Relaxed structures: I-42d SiO2(101) on Fd-3m Si(111)

4 cells of SiO2(101) on 7 of Si(111), with [010] along [2-31]; the film is strained by +4.0% and +0.2% in the plane and +0.0% along its normal. The learned potential PET-MAD placed the film on the substrate, for up to three pairs of terminations. DFT then relaxed up to 6 Å on each side of the interface, with the rest of the substrate held and the rest of the film rigid, and the same atoms of each slab alone.

The interface (7 H, 80 O and 152 Si atoms), relaxed in r2SCAN+rVV10:
239
Lattice="-1.9202 9.9774 0 -7.6806 -6.6516 0 0 0 60.48" pbc="T T F"
H -5.749 -3.32 6.82
H -7.669 0.006 6.82
H -3.829 0.006 6.82
H -9.589 3.332 6.82
H -5.749 3.332 6.82
H -1.909 3.332 6.82
H -3.829 6.657 6.82
Si -5.752 -3.322 8.314
Si -7.672 0.004 8.314
Si -3.832 0.004 8.314
Si -9.592 3.33 8.314
Si -5.752 3.33 8.314
Si -1.911 3.33 8.314
Si -3.832 6.655 8.314
Si -7.673 -2.215 9.07
Si -3.833 -2.215 9.07
Si -5.753 1.111 9.07
Si -1.913 1.111 9.07
Si -7.673 4.437 9.07
Si -3.833 4.437 9.07
Si -1.912 7.763 9.07
Si -7.671 -2.214 11.419
Si -3.831 -2.214 11.419
Si -5.751 1.112 11.419
Si -1.911 1.112 11.419
Si -7.671 4.438 11.419
Si -3.831 4.438 11.419
Si -1.911 7.764 11.419
Si -7.671 -4.431 12.198
Si -5.751 -1.106 12.198
Si -1.911 -1.106 12.198
Si -7.671 2.22 12.198
Si -3.831 2.22 12.198
Si -5.751 5.546 12.198
Si -1.91 5.546 12.198
Si -7.681 -4.434 14.545
Si -5.76 -1.109 14.545
Si -1.92 -1.109 14.545
Si -7.681 2.217 14.545
Si -3.84 2.217 14.545
Si -5.76 5.543 14.545
Si -1.92 5.543 14.545
Si -5.76 -3.326 15.329
Si -7.681 0 15.329
Si -3.84 0 15.329
Si 0 0 15.329
Si -5.76 3.326 15.329
Si -1.92 3.326 15.329
Si -3.84 6.652 15.329
Si -5.76 -3.326 17.681
Si -7.681 0 17.681
Si -3.84 0 17.681
Si 0 0 17.681
Si -5.76 3.326 17.681
Si -1.92 3.326 17.681
Si -3.84 6.652 17.681
Si -7.681 -2.217 18.465
Si -3.84 -2.217 18.465
Si -5.76 1.109 18.465
Si -1.92 1.109 18.465
Si -7.681 4.434 18.465
Si -3.84 4.434 18.465
Si -1.92 7.76 18.465
Si -7.681 -2.217 20.816
Si -3.84 -2.217 20.816
Si -5.76 1.109 20.816
Si -1.92 1.109 20.816
Si -7.681 4.434 20.816
Si -3.84 4.434 20.816
Si -1.92 7.76 20.816
Si -7.681 -4.434 21.6
Si -5.76 -1.109 21.6
Si -1.92 -1.109 21.6
Si -7.681 2.217 21.6
Si -3.84 2.217 21.6
Si -5.76 5.543 21.6
Si -1.92 5.543 21.6
Si -7.681 -4.434 23.952
Si -5.76 -1.109 23.952
Si -1.92 -1.109 23.952
Si -7.681 2.217 23.952
Si -3.84 2.217 23.952
Si -5.76 5.543 23.952
Si -1.92 5.543 23.952
Si -5.76 -3.326 24.736
Si -7.681 0 24.736
Si -3.84 0 24.736
Si 0 0 24.736
Si -5.76 3.326 24.736
Si -1.92 3.326 24.736
Si -3.84 6.652 24.736
Si -5.765 -3.35 27.101
Si -7.661 -0.009 27.098
Si -3.836 -0.001 27.101
Si -9.595 3.304 27.104
Si -5.79 3.322 27.076
Si -1.912 3.331 27.064
Si -3.877 6.689 27.096
Si -3.859 4.446 27.74
Si -7.675 -2.234 27.869
Si -3.898 -2.204 27.946
Si -5.737 1.122 27.887
Si -1.904 1.124 27.857
Si -7.686 4.412 27.931
Si -1.915 7.721 27.887
Si -3.934 4.493 30.046
Si -7.672 -2.197 30.218
Si -1.87 1.174 30.205
Si -1.921 7.694 30.248
Si -5.707 1.142 30.252
Si -7.646 4.446 30.328
Si -4.002 -2.152 30.351
Si -1.963 -1.088 30.854
Si -1.998 5.404 30.943
Si -7.643 2.17 31.016
Si -3.782 2.344 30.955
Si -5.746 5.587 31.012
Si -7.607 -4.393 31.09
Si -5.952 -0.958 31.202
O -1.963 -1.035 32.496
O -3.571 2.674 32.581
O -2.146 4.989 32.559
Si -7.821 0.985 33.099
Si -2.614 3.688 33.417
Si -7.672 -4.59 33.462
O -1.7 7.855 33.585
Si -2.834 9.021 33.694
O -0.143 0.463 33.766
O -1.31 2.883 33.959
O -6.445 -4.12 34.451
O -6.997 0.94 34.496
O -3.413 4.198 34.716
O -1.86 -1.142 34.976
Si -6.204 -3.986 36.054
Si -7.024 1.053 36.117
O -1.871 1.115 36.35
Si -3.329 4.658 36.25
O -2.776 6.177 36.323
O -5.306 -2.686 36.394
Si -2.229 -0.456 36.377
O -6.143 2.358 36.465
O -3.788 -0.585 36.722
O -8.516 1.233 36.724
O -7.421 4.666 36.677
O -7.618 -3.781 36.801
O -6.389 -0.284 36.759
O -4.82 4.648 36.85
O -2.412 3.629 37.111
Si -5.173 -1.271 37.156
Si -1.4 2.375 37.237
Si -6.146 3.805 37.175
Si -2.28 7.391 37.263
O -3.251 8.682 37.425
O -5.174 -1.502 38.763
O -1.333 1.823 38.763
O -6.134 3.486 38.763
O -2.293 6.812 38.763
Si -5.173 -1.004 40.296
Si -1.333 2.322 40.296
Si -6.133 3.985 40.296
Si -2.293 7.31 40.296
O -8.278 -2.89 40.401
O -4.437 0.436 40.401
O -9.238 2.099 40.401
O -5.397 5.425 40.401
O -6.694 -0.809 40.793
O -2.854 2.517 40.793
O -7.654 4.18 40.793
O -3.814 7.505 40.793
O -4.452 -2.155 41.181
O -0.612 1.171 41.181
O -5.412 2.834 41.181
O -1.572 6.16 41.181
Si -8.034 -1.555 41.288
Si -4.194 1.771 41.288
Si -8.994 3.434 41.288
Si -5.154 6.76 41.288
O -7.848 -2.017 42.822
O -4.007 1.309 42.822
O -8.808 2.972 42.822
O -4.968 6.298 42.822
Si -7.847 -1.519 44.355
Si -4.007 1.807 44.355
Si -8.807 3.47 44.355
Si -4.967 6.796 44.355
O -6.151 -5.067 44.46
O -2.311 -1.741 44.46
O -7.111 -0.078 44.46
O -3.271 3.247 44.46
O -4.568 -2.986 44.851
O -0.727 0.339 44.851
O -5.528 2.002 44.851
O -1.688 5.328 44.851
O -7.126 -2.669 45.24
O -3.286 0.657 45.24
O -8.086 2.32 45.24
O -4.246 5.645 45.24
Si -5.908 -3.732 45.347
Si -2.067 -0.407 45.347
Si -6.868 1.256 45.347
Si -3.027 4.582 45.347
O -5.721 -4.194 46.881
O -1.881 -0.869 46.881
O -6.681 0.794 46.881
O -2.841 4.12 46.881
Si -2.298 -0.273 48.307
Si -3.258 4.716 48.307
Si -6.071 -3.695 48.379
O -3.891 -0.124 48.411
Si -7.031 1.294 48.379
O -4.851 4.865 48.411
O -5.486 -2.215 48.576
O -1.672 1.168 48.61
O -6.446 2.774 48.576
O -2.632 6.157 48.61
O -7.678 -3.545 48.653
O -8.638 1.444 48.653
Si -5.067 -0.832 49.269
Si -6.027 4.157 49.269
O -1.747 -1.443 49.435
O -6.315 0.205 49.363
Si -1.269 2.494 49.438
O -2.707 3.546 49.435
O -7.275 5.194 49.363
Si -2.229 7.482 49.438
O -4.305 -1.221 50.658
O -5.265 3.768 50.658
O -0.958 2.259 50.96
O -1.918 7.247 50.96
Si -2.748 -1.309 51.085
Si -3.708 3.68 51.085
O -2.178 0.068 51.551
O -3.138 5.057 51.551
O -3.368 2.332 51.825
O -4.328 7.321 51.825
Si -1.893 1.582 52.193
Si -2.854 6.57 52.193
O -1.343 1.625 53.617
O -2.303 6.613 53.617

The strained slab of I-42d SiO2(101) alone (80 O and 40 Si atoms), relaxed in r2SCAN+rVV10:
120
Lattice="-1.9202 9.9774 0 -7.6806 -6.6516 0 0 0 35.84" pbc="T T F"
O -2.115 -0.86 7.094
O -3.048 4.018 7.093
Si -1.545 -0.857 8.489
Si -2.509 4.088 8.498
O -1.362 5.304 8.924
O -0.414 0.322 8.989
O -2.613 7.768 9.053
O -1.684 2.781 9.171
Si -1.502 6.764 9.44
Si -0.615 1.744 9.603
O -2.599 -0.666 9.81
O -3.575 4.364 9.787
O -7.823 0.765 9.999
O -6.899 -4.239 10.067
Si -2.415 -0.287 11.318
O -1.523 1.241 11.321
Si -3.402 4.724 11.304
O -2.541 6.217 11.339
O -5.528 -2.228 11.388
Si -7.274 1.345 11.414
O -6.512 2.775 11.372
Si -6.331 -3.635 11.455
O -3.828 -0.2 12.101
O -6.36 0.22 12.102
O -4.822 4.792 12.08
O -1.536 -1.331 12.182
O -2.552 3.631 12.158
O -7.365 5.204 12.158
O -7.675 -3.42 12.35
Si -5.268 -0.932 12.342
O -8.613 1.508 12.312
Si -6.252 4.06 12.343
Si -1.434 2.529 12.43
Si -2.384 7.482 12.417
O -5.43 -1.489 13.867
O -1.59 1.837 13.867
O -6.39 3.5 13.867
O -2.55 6.825 13.867
Si -5.429 -0.991 15.4
Si -1.589 2.335 15.4
Si -6.389 3.998 15.4
Si -2.549 7.324 15.4
O -4.694 0.45 15.505
O -0.853 3.775 15.505
O -5.654 5.438 15.505
O -1.813 8.764 15.505
O -6.95 -0.796 15.897
O -3.11 2.53 15.897
O -7.91 4.193 15.897
O -4.07 7.519 15.897
O -4.708 -2.141 16.285
O -0.868 1.185 16.285
O -5.668 2.848 16.285
O -1.828 6.173 16.285
Si -8.29 -1.542 16.392
Si -4.45 1.784 16.392
Si -9.251 3.447 16.392
Si -5.41 6.773 16.392
O -8.104 -2.004 17.926
O -4.264 1.322 17.926
O -9.064 2.985 17.926
O -5.224 6.311 17.926
Si -8.103 -1.505 19.459
Si -4.263 1.821 19.459
Si -9.063 3.483 19.459
Si -5.223 6.809 19.459
O -6.408 -5.054 19.564
O -2.567 -1.728 19.564
O -7.368 -0.065 19.564
O -3.527 3.261 19.564
O -4.824 -2.973 19.955
O -0.984 0.353 19.955
O -5.784 2.016 19.955
O -1.944 5.341 19.955
O -7.382 -2.656 20.344
O -3.542 0.67 20.344
O -8.342 2.333 20.344
O -4.502 5.659 20.344
Si -6.164 -3.719 20.451
Si -2.324 -0.393 20.451
Si -7.124 1.27 20.451
Si -3.284 4.595 20.451
O -5.978 -4.181 21.985
O -2.137 -0.855 21.985
O -6.938 0.808 21.985
O -3.097 4.133 21.985
Si -2.555 -0.26 23.411
Si -3.515 4.729 23.411
Si -6.327 -3.682 23.483
O -4.147 -0.11 23.515
Si -7.287 1.307 23.483
O -5.107 4.878 23.515
O -5.742 -2.202 23.68
O -1.928 1.182 23.714
O -6.703 2.787 23.68
O -2.888 6.17 23.714
O -7.935 -3.532 23.757
O -8.895 1.457 23.757
Si -5.323 -0.819 24.373
Si -6.284 4.17 24.373
O -5.611 -4.77 24.468
O -2.003 -1.43 24.539
O -6.571 0.219 24.468
Si -1.526 2.507 24.541
O -2.963 3.559 24.539
Si -2.486 7.496 24.541
O -4.561 -1.208 25.762
O -5.521 3.781 25.762
O -1.214 2.272 26.064
O -2.174 7.261 26.064
Si -3.004 -1.295 26.189
Si -3.964 3.693 26.189
O -2.434 0.081 26.655
O -3.394 5.07 26.655
O -3.624 2.346 26.929
O -4.584 7.334 26.929
Si -2.15 1.595 27.297
Si -3.11 6.584 27.297
O -1.599 1.638 28.721
O -2.559 6.627 28.721

The interface (7 H, 80 O and 152 Si atoms), relaxed in r2SCAN+rVV10:
239
Lattice="-1.9202 9.9774 0 -7.6806 -6.6516 0 0 0 60.48" pbc="T T F"
H -5.749 -3.32 7.379
H -7.669 0.006 7.379
H -3.829 0.006 7.379
H -9.589 3.332 7.379
H -5.749 3.332 7.379
H -1.909 3.332 7.379
H -3.829 6.657 7.379
Si -5.752 -3.322 8.873
Si -7.672 0.004 8.873
Si -3.832 0.004 8.873
Si -9.592 3.33 8.873
Si -5.752 3.33 8.873
Si -1.911 3.33 8.873
Si -3.832 6.655 8.873
Si -7.673 -2.215 9.629
Si -3.833 -2.215 9.629
Si -5.753 1.111 9.629
Si -1.913 1.111 9.629
Si -7.673 4.437 9.629
Si -3.833 4.437 9.629
Si -1.912 7.763 9.629
Si -7.671 -2.214 11.978
Si -3.831 -2.214 11.978
Si -5.751 1.112 11.978
Si -1.911 1.112 11.978
Si -7.671 4.438 11.978
Si -3.831 4.438 11.978
Si -1.911 7.764 11.978
Si -7.671 -4.431 12.757
Si -5.751 -1.106 12.757
Si -1.911 -1.106 12.757
Si -7.671 2.22 12.757
Si -3.831 2.22 12.757
Si -5.751 5.546 12.757
Si -1.91 5.546 12.757
Si -7.681 -4.434 15.104
Si -5.76 -1.109 15.104
Si -1.92 -1.109 15.104
Si -7.681 2.217 15.104
Si -3.84 2.217 15.104
Si -5.76 5.543 15.104
Si -1.92 5.543 15.104
Si -5.76 -3.326 15.888
Si -7.681 0 15.888
Si -3.84 0 15.888
Si 0 0 15.888
Si -5.76 3.326 15.888
Si -1.92 3.326 15.888
Si -3.84 6.652 15.888
Si -5.76 -3.326 18.24
Si -7.681 0 18.24
Si -3.84 0 18.24
Si 0 0 18.24
Si -5.76 3.326 18.24
Si -1.92 3.326 18.24
Si -3.84 6.652 18.24
Si -7.681 -2.217 19.024
Si -3.84 -2.217 19.024
Si -5.76 1.109 19.024
Si -1.92 1.109 19.024
Si -7.681 4.434 19.024
Si -3.84 4.434 19.024
Si -1.92 7.76 19.024
Si -7.681 -2.217 21.375
Si -3.84 -2.217 21.375
Si -5.76 1.109 21.375
Si -1.92 1.109 21.375
Si -7.681 4.434 21.375
Si -3.84 4.434 21.375
Si -1.92 7.76 21.375
Si -7.681 -4.434 22.159
Si -5.76 -1.109 22.159
Si -1.92 -1.109 22.159
Si -7.681 2.217 22.159
Si -3.84 2.217 22.159
Si -5.76 5.543 22.159
Si -1.92 5.543 22.159
Si -7.681 -4.434 24.511
Si -5.76 -1.109 24.511
Si -1.92 -1.109 24.511
Si -7.681 2.217 24.511
Si -3.84 2.217 24.511
Si -5.76 5.543 24.511
Si -1.92 5.543 24.511
Si -5.76 -3.326 25.295
Si -7.681 0 25.295
Si -3.84 0 25.295
Si 0 0 25.295
Si -5.76 3.326 25.295
Si -1.92 3.326 25.295
Si -3.84 6.652 25.295
Si -5.739 -3.328 27.616
Si -7.659 0.002 27.624
Si -3.865 0.023 27.669
Si -9.583 3.326 27.681
Si -5.74 3.313 27.657
Si -1.937 3.321 27.66
Si -3.857 6.62 27.652
Si -7.662 -2.233 28.324
Si -3.834 -2.201 28.41
Si -7.638 4.455 28.434
Si -1.925 7.722 28.37
Si -5.793 1.12 28.507
Si -1.914 1.101 28.466
Si -3.846 4.413 28.523
Si -7.525 -2.143 30.641
Si -1.936 7.672 30.71
Si -3.986 -2.141 30.758
Si -7.594 4.511 30.806
Si -5.875 1.018 30.883
Si -1.985 1.133 30.885
Si -3.858 4.387 30.93
Si -7.683 -4.373 31.182
Si -1.961 -1.146 31.154
Si -7.818 2.289 31.499
Si -1.804 5.414 31.471
Si -3.983 2.116 31.721
Si -5.685 5.698 31.704
Si -5.787 -1.129 31.86
O -8.319 2.521 33.053
O -1.493 5.198 33.07
Si -5.405 6.275 34.031
Si -3.982 1.664 34.072
O -2.772 -2.271 34.349
O -6.982 -5.215 34.389
Si -8.885 3.143 34.422
Si -8.345 -1.387 34.45
O -7.589 0.041 34.479
O -3.205 0.302 34.49
O -3.073 2.902 34.623
O -7.339 -2.626 34.747
O -4.445 5.14 34.682
O -4.905 -3.652 34.797
O -5.459 1.608 34.796
O -2.691 9.288 34.77
Si -2.335 -0.909 35.107
Si -6.444 -3.903 35.178
Si -6.926 1.216 35.375
Si -3.255 4.315 35.386
O -7.828 2.567 35.504
O -1.873 5.153 35.532
O -2.535 -0.994 36.727
O -6.484 -4.237 36.761
O -6.99 0.606 36.867
O -3.66 3.915 36.877
Si -6.413 -3.864 38.33
Si -2.57 -0.552 38.298
Si -7.341 1.123 38.356
Si -3.536 4.447 38.374
O -5.665 -2.436 38.47
O -1.84 0.891 38.455
O -6.646 2.569 38.48
O -2.794 5.88 38.468
O -7.93 -3.674 38.842
O -4.09 -0.349 38.842
O -8.89 1.314 38.842
O -5.05 4.64 38.842
O -6.648 -0.031 39.231
O -2.808 3.294 39.231
O -7.608 4.957 39.231
O -3.768 8.283 39.231
Si -5.43 -1.095 39.338
Si -1.59 2.231 39.338
Si -6.39 3.894 39.338
Si -2.55 7.22 39.338
O -5.244 -1.557 40.871
O -1.403 1.769 40.871
O -6.204 3.432 40.871
O -2.363 6.758 40.871
Si -5.243 -1.058 42.404
Si -1.403 2.267 42.404
Si -6.203 3.93 42.404
Si -2.363 7.256 42.404
O -8.348 -2.944 42.509
O -4.507 0.382 42.509
O -9.308 2.045 42.509
O -5.467 5.371 42.509
O -6.764 -0.863 42.901
O -2.924 2.463 42.901
O -7.724 4.125 42.901
O -3.884 7.451 42.901
O -4.522 -2.209 43.289
O -0.682 1.117 43.289
O -5.482 2.78 43.289
O -1.642 6.106 43.289
Si -8.104 -1.609 43.396
Si -4.264 1.716 43.396
Si -9.064 3.379 43.396
Si -5.224 6.705 43.396
O -7.918 -2.071 44.93
O -4.077 1.254 44.93
O -8.878 2.917 44.93
O -5.037 6.243 44.93
Si -7.917 -1.573 46.463
Si -4.077 1.753 46.463
Si -8.877 3.416 46.463
Si -5.037 6.741 46.463
O -6.221 -5.122 46.568
O -2.381 -1.796 46.568
O -7.181 -0.133 46.568
O -3.341 3.193 46.568
O -4.638 -3.041 46.959
O -0.797 0.285 46.959
O -5.598 1.948 46.959
O -1.757 5.274 46.959
O -7.196 -2.724 47.348
O -3.356 0.602 47.348
O -8.156 2.265 47.348
O -4.316 5.591 47.348
Si -5.978 -3.787 47.455
Si -2.137 -0.461 47.455
Si -6.938 1.202 47.455
Si -3.097 4.528 47.455
O -5.792 -4.236 49.01
O -2.061 -0.922 49
O -6.752 0.752 49.01
O -3.021 4.067 49
Si -6.134 -3.828 50.527
Si -2.072 -0.4 50.531
Si -7.094 1.16 50.527
Si -3.032 4.588 50.531
O -1.564 1.103 50.605
O -2.524 6.092 50.605
O -7.634 -3.557 50.852
O -5.236 -2.479 50.873
O -3.718 -0.271 50.948
O -8.595 1.432 50.852
O -6.196 2.51 50.873
O -4.678 4.717 50.948
Si -5.11 -0.935 51.068
Si -6.071 4.054 51.068
O -6.368 -0.052 51.399
O -7.328 4.937 51.399
O -2.424 3.464 51.472
O -3.384 8.453 51.472
Si -1.224 2.34 51.679
Si -2.185 7.328 51.679
O -0.862 1.881 53.098
O -1.822 6.87 53.098

The strained slab of I-42d SiO2(101) alone (80 O and 40 Si atoms), relaxed in r2SCAN+rVV10:
120
Lattice="-1.9202 9.9774 0 -7.6806 -6.6516 0 0 0 33.6" pbc="T T F"
O -9.428 2.62 6.689
O -1.789 4.462 7.871
Si -9.343 3.233 8.081
O -6.614 -5.307 8.295
O -2.939 -1.776 8.376
O -7.661 -0.204 8.385
O -3.751 3.194 8.443
O -6.872 -2.67 8.725
Si -8.181 -1.705 8.732
O -1.215 0.285 8.836
O -6.093 1.889 8.757
Si -4.539 1.929 8.837
Si -5.017 6.685 8.764
O -4.535 -3.857 8.915
O -3.757 5.82 8.971
Si -6.185 -4.062 9.157
O -3.826 0.568 9.157
Si -2.531 -0.447 9.268
Si -7.504 1.14 9.255
O -8.652 2.234 9.252
Si -2.813 4.42 9.258
O -1.386 4.855 10.118
O -6.343 -4.329 10.738
O -3.578 3.921 10.714
O -2.537 -1.048 10.766
O -7.214 0.646 10.766
Si -6.401 -3.881 12.285
Si -2.555 -0.555 12.315
Si -7.356 1.108 12.298
Si -3.521 4.419 12.255
O -5.655 -2.445 12.403
O -1.832 0.884 12.393
O -6.623 2.545 12.411
O -2.832 5.881 12.407
O -7.923 -3.689 12.785
O -4.082 -0.364 12.785
O -8.883 1.299 12.785
O -5.043 4.625 12.785
O -6.641 -0.046 13.174
O -2.8 3.28 13.174
O -7.601 4.942 13.174
O -3.761 8.268 13.174
Si -5.422 -1.11 13.281
Si -1.582 2.216 13.281
Si -6.382 3.879 13.281
Si -2.542 7.205 13.281
O -5.236 -1.572 14.814
O -1.396 1.754 14.814
O -6.196 3.417 14.814
O -2.356 6.743 14.814
Si -5.235 -1.073 16.347
Si -1.395 2.252 16.347
Si -6.195 3.915 16.347
Si -2.355 7.241 16.347
O -8.34 -2.959 16.453
O -4.5 0.367 16.453
O -9.3 2.03 16.453
O -5.46 5.356 16.453
O -6.756 -0.878 16.844
O -2.916 2.448 16.844
O -7.717 4.11 16.844
O -3.876 7.436 16.844
O -4.514 -2.224 17.233
O -0.674 1.102 17.233
O -5.475 2.765 17.233
O -1.634 6.091 17.233
Si -8.097 -1.624 17.34
Si -4.256 1.702 17.34
Si -9.056 3.364 17.34
Si -5.216 6.69 17.34
O -7.91 -2.086 18.873
O -4.07 1.239 18.873
O -8.87 2.902 18.873
O -5.03 6.228 18.873
Si -7.909 -1.588 20.406
Si -4.069 1.738 20.406
Si -8.869 3.401 20.406
Si -5.029 6.726 20.406
O -6.214 -5.136 20.512
O -2.373 -1.811 20.512
O -7.174 -0.148 20.512
O -3.333 3.178 20.512
O -4.63 -3.056 20.903
O -0.79 0.27 20.903
O -5.59 1.933 20.903
O -1.75 5.259 20.903
O -7.188 -2.738 21.292
O -3.348 0.587 21.292
O -8.149 2.25 21.292
O -4.308 5.576 21.292
Si -5.97 -3.802 21.398
Si -2.13 -0.476 21.398
Si -6.93 1.187 21.398
Si -3.09 4.513 21.398
O -2.054 -0.937 22.944
O -3.014 4.052 22.944
O -5.784 -4.251 22.953
O -6.744 0.737 22.953
Si -6.126 -3.843 24.471
Si -2.064 -0.415 24.474
Si -7.087 1.146 24.471
O -1.557 1.088 24.548
Si -3.024 4.573 24.474
O -2.517 6.077 24.548
O -7.627 -3.571 24.795
O -5.228 -2.494 24.817
O -8.587 1.417 24.795
O -6.188 2.495 24.817
O -3.711 -0.286 24.892
O -4.671 4.703 24.892
Si -5.103 -0.95 25.011
Si -6.063 4.039 25.011
O -6.36 -0.067 25.342
O -7.32 4.922 25.342
O -2.417 3.449 25.415
O -3.377 8.438 25.415
Si -1.217 2.325 25.622
Si -2.177 7.313 25.622
O -0.854 1.867 27.041
O -1.814 6.855 27.041
